Relaxed structures from a DFT study of La on Al's site at the intrinsic stacking fault on (111) in Al (Fm-3m)

They can include metastable forms, forms that only their symmetry keeps from distorting, and reference structures, such as a clean host or a free molecule. Many lattices were held, and may come from another functional. Learned potentials proposed many of the starting structures, and made any amorphous part.

A periodic cell with the fault and a point defect at one site (131 Al and 1 La atoms), relaxed in r2SCAN:
132
Lattice="8.4618 -4.8854 0 0 9.7708 0 0 0 25.3872" pbc="T T T"
Al 8.459 -3.256 2.258
Al 4.234 -0.816 2.257
Al 7.049 -0.812 2.26
Al 2.823 1.63 2.258
Al 5.645 1.629 2.26
Al 8.461 1.625 2.26
Al 1.41 4.075 2.257
Al 4.233 4.074 2.26
Al 7.048 4.069 2.257
Al 2.821 6.51 2.26
Al 5.638 6.515 2.26
Al 1.41 8.954 2.258
Al 8.457 -1.624 4.546
Al 1.41 0.814 4.545
Al 4.237 0.816 4.546
Al 2.825 3.261 4.546
Al 8.46 3.251 4.546
Al 7.045 5.701 4.546
Al 2.822 8.136 4.546
Al 5.637 -1.626 4.551
Al 7.051 0.814 4.564
Al 5.645 3.259 4.551
Al 1.41 5.695 4.551
Al 4.231 5.7 4.564
Al 7.034 -2.433 6.832
Al 2.83 -0.005 6.83
Al 1.41 2.453 6.83
Al 4.248 2.453 6.832
Al 8.453 4.88 6.83
Al 1.41 7.308 6.832
Al 4.226 -2.434 6.858
Al 5.631 0 6.858
Al 7.057 2.451 6.858
Al 0.005 4.877 6.858
Al 2.816 4.877 6.858
Al 5.651 4.886 6.858
Al 5.602 -3.23 9.142
Al 8.396 -3.219 9.066
Al 7.009 -0.794 9.142
Al 2.886 1.666 9.066
Al 5.68 1.655 9.142
Al 4.274 4.092 9.142
Al 0.004 6.467 9.142
Al 2.817 6.467 9.142
Al 1.41 8.881 9.066
Al 4.189 -0.79 9.206
Al 1.41 4.023 9.206
Al 7.094 4.095 9.206
Al 5.576 -1.591 11.494
Al 8.31 -1.53 11.502
Al 7.051 0.814 11.495
Al 4.393 0.897 11.502
Al 8.452 3.076 11.502
Al 5.706 3.295 11.494
Al 2.973 3.356 11.502
Al 1.41 5.624 11.494
Al 4.231 5.7 11.495
Al 6.89 5.782 11.502
Al 2.83 7.961 11.502
La 1.41 0.814 11.596
Al 4.17 -0.779 13.803
Al 1.41 4.001 13.803
Al 7.112 4.106 13.803
Al 5.58 -3.208 13.872
Al 6.979 -0.786 13.872
Al 5.702 1.677 13.872
Al 4.304 4.1 13.872
Al 0.012 6.436 13.872
Al 2.809 6.436 13.872
Al 8.331 -3.182 13.986
Al 2.951 1.704 13.986
Al 1.41 8.806 13.986
Al 5.632 -1.623 16.183
Al 8.46 -1.599 16.189
Al 1.41 0.814 16.204
Al 4.257 0.801 16.189
Al 7.051 0.814 16.192
Al 8.437 3.241 16.189
Al 2.822 3.286 16.189
Al 5.65 3.262 16.183
Al 1.41 5.689 16.183
Al 4.231 5.7 16.192
Al 7.025 5.687 16.189
Al 2.845 8.126 16.189
Al 4.238 -2.446 18.491
Al 7.047 -2.44 18.469
Al 2.83 -0.005 18.478
Al 5.648 -0.005 18.491
Al 4.235 2.445 18.469
Al 7.044 2.439 18.491
Al 1.41 2.453 18.478
Al 0 4.894 18.491
Al 2.82 4.894 18.491
Al 5.634 4.881 18.491
Al 8.453 4.88 18.478
Al 1.41 7.323 18.469
Al 5.643 -3.256 20.777
Al 8.458 -3.255 20.77
Al 4.237 -0.818 20.781
Al 7.051 -0.816 20.777
Al 2.824 1.631 20.77
Al 5.64 1.63 20.777
Al 1.41 4.078 20.781
Al 4.231 4.069 20.777
Al 7.045 4.068 20.781
Al 0.002 6.515 20.777
Al 2.819 6.515 20.777
Al 1.41 8.952 20.77
Al 7.051 -4.071 23.069
Al 2.821 -1.629 23.069
Al 5.642 -1.629 23.066
Al 1.41 0.814 23.061
Al 4.232 0.814 23.069
Al 7.051 0.814 23.063
Al -0.001 3.258 23.069
Al 2.821 3.258 23.069
Al 5.641 3.257 23.066
Al 1.41 5.7 23.066
Al 4.231 5.7 23.063
Al 0 8.141 23.069
Al 4.233 -2.443 25.354
Al 7.049 -2.441 25.36
Al 2.824 -0.002 25.355
Al 5.642 -0.001 25.354
Al 1.41 2.446 25.355
Al 4.233 2.444 25.36
Al 7.05 2.443 25.354
Al 0.001 4.887 25.354
Al 2.82 4.887 25.354
Al 5.64 4.884 25.354
Al 8.459 4.884 25.355
Al 1.41 7.325 25.36

A periodic cell with the fault and a point defect at one site (131 Al and 1 La atoms), relaxed in r2SCAN:
132
Lattice="8.4618 -4.8854 0 0 9.7708 0 0 0 25.3872" pbc="T T T"
Al 8.455 -3.255 2.241
Al 4.233 -0.821 2.241
Al 7.047 -0.812 2.245
Al 2.821 1.628 2.239
Al 5.648 1.63 2.241
Al 1.405 4.077 2.241
Al 4.236 4.077 2.241
Al 7.056 4.074 2.245
Al 2.821 6.509 2.245
Al 1.408 8.95 2.241
Al 5.641 -3.257 2.256
Al 0 6.514 2.256
Al 7.056 -4.074 4.55
Al 5.641 -1.623 4.55
Al 8.447 -1.62 4.528
Al 1.399 0.808 4.521
Al 4.242 0.808 4.521
Al 7.047 0.812 4.55
Al 2.821 3.27 4.521
Al 5.656 3.266 4.528
Al 1.415 5.697 4.55
Al 4.226 5.697 4.55
Al 0 8.148 4.55
Al 2.821 8.125 4.528
Al 7.024 -2.427 6.849
Al 2.821 -0.072 6.761
Al 8.434 0.016 6.849
Al 1.348 2.479 6.761
Al 4.294 2.479 6.761
Al 7.079 2.458 6.849
Al 5.669 4.902 6.849
Al 1.41 7.296 6.849
Al 4.231 7.296 6.849
Al 0.026 0.015 6.885
Al 5.615 0.015 6.885
Al 2.821 4.855 6.885
Al 5.641 -3.257 9.18
Al 8.306 -3.272 9.188
Al 4.321 -0.942 9.188
Al 7.063 -0.821 9.182
Al 5.797 1.614 9.188
Al 7.04 4.064 9.182
Al 1.345 4.213 9.188
Al 4.296 4.213 9.188
Al 0 6.514 9.18
Al 2.821 6.528 9.182
Al 1.32 8.829 9.188
La 2.821 1.628 9.276
Al 5.697 -1.655 11.539
Al 2.821 -1.573 11.496
Al 7.102 0.779 11.539
Al 0.048 3.229 11.496
Al 5.593 3.229 11.496
Al 8.406 3.231 11.539
Al 7.001 5.664 11.539
Al 1.416 5.761 11.539
Al 4.225 5.761 11.539
Al 1.294 0.747 11.672
Al 4.348 0.747 11.672
Al 2.821 3.392 11.672
Al 5.641 -3.257 13.873
Al 8.435 -3.246 13.879
Al 4.235 -0.843 13.879
Al 7.056 -0.817 13.868
Al 2.821 1.628 13.906
Al 5.668 1.639 13.879
Al 1.388 4.089 13.879
Al 4.254 4.089 13.879
Al 7.047 4.069 13.868
Al 0 6.514 13.873
Al 2.821 6.519 13.868
Al 1.406 8.928 13.879
Al 5.648 -1.632 16.185
Al 8.456 -1.625 16.178
Al 1.399 0.808 16.18
Al 4.243 0.808 16.18
Al 7.058 0.81 16.185
Al 2.821 3.27 16.18
Al 5.647 3.26 16.178
Al 8.455 3.253 16.185
Al 1.41 5.708 16.185
Al 4.231 5.708 16.185
Al 7.045 5.695 16.185
Al 2.821 8.136 16.178
Al 7.05 -2.441 18.469
Al 2.821 -0.004 18.464
Al 5.648 -0.004 18.472
Al 8.46 0 18.469
Al 1.407 2.445 18.464
Al 4.234 2.445 18.464
Al 7.053 2.444 18.469
Al 2.821 4.893 18.472
Al 5.643 4.886 18.469
Al 8.455 4.882 18.472
Al 1.411 7.326 18.469
Al 4.23 7.326 18.469
Al 5.641 -3.257 20.761
Al 1.41 -0.815 20.764
Al 4.231 -0.815 20.764
Al 7.053 -0.815 20.762
Al -0.001 1.629 20.764
Al 2.821 1.628 20.76
Al 5.642 1.629 20.764
Al 1.41 4.072 20.764
Al 4.231 4.072 20.764
Al 7.05 4.071 20.762
Al 0 6.514 20.761
Al 2.821 6.515 20.762
Al 7.051 -4.072 23.048
Al 5.642 -1.629 23.048
Al 1.407 0.812 23.049
Al 4.234 0.812 23.049
Al 7.052 0.814 23.048
Al 2.821 3.261 23.049
Al 1.41 5.701 23.048
Al 4.231 5.701 23.048
Al -0.001 8.142 23.048
Al 8.459 -1.627 23.051
Al 5.644 3.259 23.051
Al 2.821 8.139 23.051
Al 7.048 -2.441 25.341
Al 2.821 -0.004 25.34
Al 5.644 -0.002 25.34
Al 8.459 0.002 25.341
Al 1.407 2.445 25.34
Al 4.234 2.445 25.34
Al 7.055 2.444 25.341
Al 2.821 4.889 25.34
Al 5.644 4.888 25.341
Al 8.459 4.884 25.34
Al 1.41 7.325 25.341
Al 4.231 7.325 25.341

A periodic cell with the fault and a point defect at one site (131 Al and 1 La atoms), relaxed in r2SCAN:
132
Lattice="8.4618 -4.8854 0 0 9.7708 0 0 0 25.3872" pbc="T T T"
Al 5.622 -3.246 2.221
Al 1.424 -0.822 2.209
Al 4.226 -0.816 2.248
Al 7.055 -0.818 2.248
Al 0 1.644 2.209
Al 2.84 1.639 2.221
Al 5.642 1.633 2.248
Al 1.407 4.068 2.248
Al 4.236 4.07 2.248
Al 7.038 4.063 2.209
Al 0 6.492 2.221
Al 2.819 6.519 2.248
Al 6.981 -4.03 4.438
Al 1.481 0.855 4.438
Al 0 8.061 4.438
Al 5.61 -1.61 4.545
Al 4.262 0.832 4.545
Al 7.051 0.778 4.545
Al 2.851 3.275 4.545
Al 1.411 5.664 4.545
Al 4.199 5.717 4.545
Al 2.788 -1.61 4.586
Al 0 3.219 4.586
Al 5.674 3.276 4.586
Al 4.234 -2.444 6.887
Al 6.979 -2.31 6.89
La 0 0 6.908
Al 2.972 -0.004 6.89
Al 5.641 0 6.893
Al 6.972 2.314 6.89
Al 4.228 2.441 6.887
Al 1.483 2.576 6.89
Al 0 4.889 6.887
Al 2.821 4.885 6.893
Al 5.49 4.882 6.89
Al 1.489 7.199 6.89
Al 5.686 -3.283 9.185
Al 4.272 -0.84 9.227
Al 7.053 -0.766 9.227
Al 2.776 1.603 9.185
Al 5.599 1.606 9.227
Al 4.19 4.046 9.227
Al 1.408 4.119 9.227
Al 2.863 6.491 9.227
Al 0 6.565 9.185
Al 1.499 -0.866 9.36
Al 0 1.731 9.36
Al 6.962 4.02 9.36
Al 5.644 -1.631 11.534
Al 4.227 0.813 11.534
Al 7.052 0.818 11.534
Al 2.817 3.255 11.534
Al 1.41 5.704 11.534
Al 4.235 5.698 11.534
Al 7.041 -4.065 11.584
Al 2.848 -1.644 11.572
Al 1.421 0.821 11.584
Al 5.614 3.241 11.572
Al 0 3.288 11.572
Al 0 8.13 11.584
Al 5.631 -3.251 13.862
Al 1.419 -0.819 13.875
Al 4.24 -0.813 13.868
Al 7.046 -0.806 13.868
Al 0 1.639 13.875
Al 2.831 1.634 13.862
Al 5.637 1.62 13.868
Al 1.416 4.079 13.868
Al 4.221 4.072 13.868
Al 7.043 4.066 13.875
Al 0 6.502 13.862
Al 2.824 6.505 13.868
Al 7.046 -4.068 16.165
Al 2.828 -1.633 16.169
Al 5.639 -1.628 16.167
Al 1.416 0.817 16.165
Al 4.233 0.815 16.167
Al 7.052 0.812 16.167
Al 0 3.266 16.169
Al 2.822 3.258 16.167
Al 5.633 3.252 16.169
Al 1.41 5.698 16.167
Al 4.229 5.701 16.167
Al 0 8.136 16.165
Al 4.231 -2.443 18.453
Al 7.051 -2.441 18.456
Al 0 0 18.453
Al 2.822 0 18.456
Al 5.641 0 18.453
Al 1.411 2.444 18.456
Al 4.231 2.443 18.453
Al 7.05 2.441 18.456
Al 0 4.886 18.453
Al 2.821 4.885 18.453
Al 5.639 4.885 18.456
Al 1.411 7.327 18.456
Al 5.637 -3.255 20.746
Al 1.414 -0.816 20.745
Al 4.231 -0.815 20.744
Al 7.052 -0.813 20.744
Al 0 1.633 20.745
Al 2.825 1.631 20.746
Al 5.64 1.628 20.744
Al 1.41 4.072 20.744
Al 4.23 4.071 20.744
Al 7.048 4.069 20.745
Al 0 6.509 20.746
Al 2.821 6.514 20.744
Al 7.046 -4.068 23.034
Al 2.824 -1.631 23.034
Al 5.639 -1.626 23.035
Al 1.415 0.817 23.034
Al 4.234 0.815 23.035
Al 7.051 0.811 23.035
Al 0 3.261 23.034
Al 2.823 3.259 23.035
Al 5.637 3.255 23.034
Al 1.411 5.696 23.035
Al 4.228 5.7 23.035
Al 0 8.137 23.034
Al 4.225 -2.439 25.326
Al 7.045 -2.436 25.323
Al 0 0 25.317
Al 2.83 0.002 25.323
Al 5.641 0 25.339
Al 1.417 2.45 25.323
Al 4.237 2.446 25.326
Al 7.049 2.434 25.323
Al 0 4.879 25.326
Al 2.821 4.885 25.339
Al 5.632 4.888 25.323
Al 1.413 7.319 25.323

A periodic cell with the fault and a point defect at one site (131 Al and 1 La atoms), relaxed in r2SCAN:
132
Lattice="8.4618 -4.8854 0 0 9.7708 0 0 0 25.3872" pbc="T T T"
Al 5.641 -3.257 2.282
Al 8.312 -3.256 2.283
Al 4.305 -0.944 2.283
Al 7.051 -0.814 2.282
La 2.821 1.628 2.267
Al 5.791 1.629 2.283
Al 7.051 4.071 2.282
Al 1.335 4.201 2.283
Al 4.306 4.201 2.283
Al 0 6.514 2.282
Al 2.821 6.514 2.282
Al 1.336 8.826 2.283
Al 2.821 -1.589 4.586
Al 5.674 -1.648 4.625
Al 7.085 0.795 4.625
Al 0.034 3.237 4.586
Al 5.607 3.237 4.586
Al 8.429 3.237 4.625
Al 1.41 5.738 4.625
Al 4.231 5.738 4.625
Al 7.018 5.681 4.625
Al 1.334 0.77 4.735
Al 4.307 0.77 4.735
Al 2.821 3.345 4.735
Al 4.228 -2.44 6.926
Al 7.056 -2.442 6.926
Al 7.047 2.444 6.926
Al 0.001 4.881 6.926
Al 5.64 4.881 6.926
Al 1.413 7.331 6.926
Al 2.821 -0.016 6.964
Al 5.661 -0.011 6.954
Al 1.397 2.45 6.964
Al 4.244 2.45 6.964
Al 2.821 4.908 6.954
Al 8.442 4.874 6.954
Al 5.641 -3.257 9.22
Al 8.453 -3.26 9.235
Al 4.238 -0.821 9.235
Al 7.059 -0.818 9.233
Al 2.821 1.628 9.244
Al 5.65 1.626 9.235
Al 1.408 4.08 9.235
Al 4.233 4.08 9.235
Al 7.044 4.067 9.233
Al 0 6.514 9.22
Al 2.821 6.522 9.233
Al 1.403 8.95 9.235
Al 5.645 -1.631 11.53
Al 8.458 -1.626 11.533
Al 1.404 0.811 11.531
Al 4.237 0.811 11.531
Al 7.056 0.812 11.53
Al 2.821 3.264 11.531
Al 5.645 3.259 11.533
Al 8.458 3.254 11.53
Al 1.41 5.705 11.53
Al 4.231 5.705 11.53
Al 7.047 5.697 11.53
Al 2.821 8.138 11.533
Al 5.641 -3.257 13.838
Al 8.46 -3.255 13.842
Al 4.23 -0.817 13.842
Al 7.049 -0.813 13.838
Al 2.821 1.628 13.841
Al 5.643 1.63 13.842
Al 1.408 4.071 13.842
Al 4.233 4.071 13.842
Al 7.054 4.072 13.838
Al 0 6.514 13.838
Al 2.821 6.511 13.838
Al 1.411 8.954 13.842
Al 5.642 -1.629 16.135
Al 8.456 -1.625 16.136
Al 1.407 0.812 16.136
Al 4.235 0.812 16.136
Al 7.052 0.813 16.135
Al 2.821 3.261 16.136
Al 5.647 3.26 16.136
Al 8.461 3.257 16.135
Al 1.411 5.701 16.135
Al 4.23 5.701 16.135
Al 7.051 5.699 16.135
Al 2.821 8.136 16.136
Al 7.048 -2.442 18.422
Al 2.821 -0.008 18.422
Al 5.645 -0.002 18.421
Al 8.459 0.003 18.422
Al 1.404 2.447 18.422
Al 4.238 2.447 18.422
Al 7.055 2.443 18.422
Al 2.821 4.89 18.421
Al 5.644 4.888 18.422
Al 8.458 4.883 18.421
Al 1.409 7.324 18.422
Al 4.232 7.324 18.422
Al 5.641 -3.257 20.731
Al 8.451 -3.253 20.711
Al 4.233 -0.825 20.711
Al 7.044 -0.81 20.715
Al 2.821 1.628 20.703
Al 5.652 1.632 20.711
Al 1.402 4.078 20.711
Al 4.239 4.078 20.711
Al 7.059 4.075 20.715
Al 0 6.514 20.731
Al 2.821 6.506 20.715
Al 1.408 8.946 20.711
Al 7.057 -4.072 23.025
Al 5.639 -1.623 23.025
Al 8.439 -1.615 22.992
Al 1.397 0.806 22.981
Al 4.245 0.806 22.981
Al 7.046 0.813 23.025
Al 2.821 3.273 22.981
Al 5.664 3.27 22.992
Al 1.414 5.695 23.025
Al 4.227 5.695 23.025
Al 0.002 8.148 23.025
Al 2.821 8.116 22.992
Al 2.821 -0.094 25.202
Al 1.329 2.49 25.202
Al 4.312 2.49 25.202
Al 7.016 -2.421 25.324
Al 8.426 0.02 25.324
Al 7.087 2.464 25.324
Al 5.677 4.905 25.324
Al 1.411 7.287 25.324
Al 4.23 7.287 25.324
Al 0.037 0.021 25.365
Al 5.604 0.021 25.365
Al 2.821 4.843 25.365

A periodic cell with the fault and a point defect at one site (131 Al and 1 La atoms), relaxed in r2SCAN:
132
Lattice="8.4618 -4.8854 0 0 9.7708 0 0 0 25.3872" pbc="T T T"
Al 5.676 -3.277 2.283
Al 4.265 -0.834 2.321
Al 7.052 -0.775 2.321
Al 2.786 1.609 2.283
Al 5.607 1.609 2.321
Al 1.41 4.111 2.321
Al 4.197 4.051 2.321
Al 2.855 6.494 2.321
Al 0 6.554 2.283
Al 1.492 -0.861 2.437
Al 0 1.723 2.437
Al 6.97 4.024 2.437
Al 2.841 -1.64 4.649
Al 5.642 -1.634 4.618
Al 4.226 0.816 4.618
Al 7.056 0.818 4.618
Al 5.621 3.245 4.649
Al 0 3.281 4.649
Al 2.82 3.252 4.618
Al 1.406 5.703 4.618
Al 4.236 5.701 4.618
Al 7.038 -4.063 4.659
Al 1.424 0.822 4.659
Al 0 8.126 4.659
Al 4.237 -2.446 6.931
Al 7.05 -2.433 6.934
Al 0 0 6.942
Al 2.83 -0.003 6.934
Al 5.641 0 6.917
Al 4.225 2.439 6.931
Al 7.044 2.437 6.934
Al 1.412 2.452 6.934
Al 0 4.892 6.931
Al 2.821 4.885 6.917
Al 5.632 4.882 6.934
Al 1.418 7.322 6.934
Al 5.639 -3.256 9.219
Al 1.416 -0.818 9.219
Al 4.235 -0.815 9.218
Al 7.05 -0.81 9.218
Al 0 1.635 9.219
Al 2.823 1.63 9.219
Al 5.638 1.626 9.218
Al 1.411 4.075 9.218
Al 4.227 4.07 9.218
Al 7.045 4.068 9.219
Al 0 6.511 9.219
Al 2.823 6.511 9.218
Al 7.048 -4.069 11.516
Al 2.824 -1.63 11.515
Al 5.642 -1.628 11.517
Al 1.413 0.816 11.516
Al 4.231 0.813 11.517
Al 7.051 0.815 11.517
Al 0 3.261 11.515
Al 2.82 3.257 11.517
Al 5.638 3.255 11.515
Al 1.411 5.7 11.517
Al 4.231 5.699 11.517
Al 0 8.139 11.516
Al 5.638 -3.255 13.823
Al 1.413 -0.816 13.822
Al 4.231 -0.813 13.821
Al 7.051 -0.815 13.821
Al 0 1.632 13.822
Al 2.824 1.63 13.823
Al 5.642 1.628 13.821
Al 1.411 4.071 13.821
Al 4.231 4.072 13.821
Al 7.048 4.069 13.822
Al 0 6.51 13.823
Al 2.82 6.513 13.821
Al 7.045 -4.068 16.119
Al 2.823 -1.63 16.119
Al 5.638 -1.626 16.12
Al 1.416 0.818 16.119
Al 4.235 0.815 16.12
Al 7.05 0.81 16.12
Al 0 3.26 16.119
Al 2.823 3.26 16.12
Al 5.639 3.256 16.119
Al 1.411 5.696 16.12
Al 4.227 5.701 16.12
Al 0 8.135 16.119
Al 4.225 -2.439 18.407
Al 7.044 -2.437 18.404
Al 0 0 18.396
Al 2.83 0.003 18.404
Al 5.641 0 18.421
Al 1.418 2.449 18.404
Al 4.237 2.446 18.407
Al 7.05 2.433 18.404
Al 0 4.879 18.407
Al 2.821 4.885 18.421
Al 5.632 4.889 18.404
Al 1.412 7.319 18.404
Al 5.621 -3.245 20.689
Al 1.424 -0.822 20.679
Al 4.226 -0.816 20.72
Al 7.056 -0.818 20.72
Al 0 1.644 20.679
Al 2.841 1.64 20.689
Al 5.642 1.634 20.72
Al 1.406 4.068 20.72
Al 4.236 4.069 20.72
Al 7.038 4.063 20.679
Al 0 6.49 20.689
Al 2.82 6.519 20.72
Al 6.97 -4.024 22.901
Al 1.492 0.861 22.901
Al 0 8.048 22.901
Al 5.607 -1.609 23.017
Al 4.265 0.834 23.017
Al 7.052 0.775 23.017
Al 2.855 3.276 23.017
Al 1.41 5.66 23.017
Al 4.197 5.72 23.017
Al 2.786 -1.609 23.055
Al 0 3.217 23.055
Al 5.676 3.277 23.055
Al 4.231 -2.443 25.363
Al 6.977 -2.314 25.363
La 0 0 25.363
Al 2.969 0 25.363
Al 5.641 0 25.363
Al 6.977 2.314 25.363
Al 4.231 2.443 25.363
Al 1.485 2.571 25.363
Al 0 4.885 25.363
Al 2.821 4.885 25.363
Al 5.493 4.885 25.363
Al 1.485 7.2 25.363
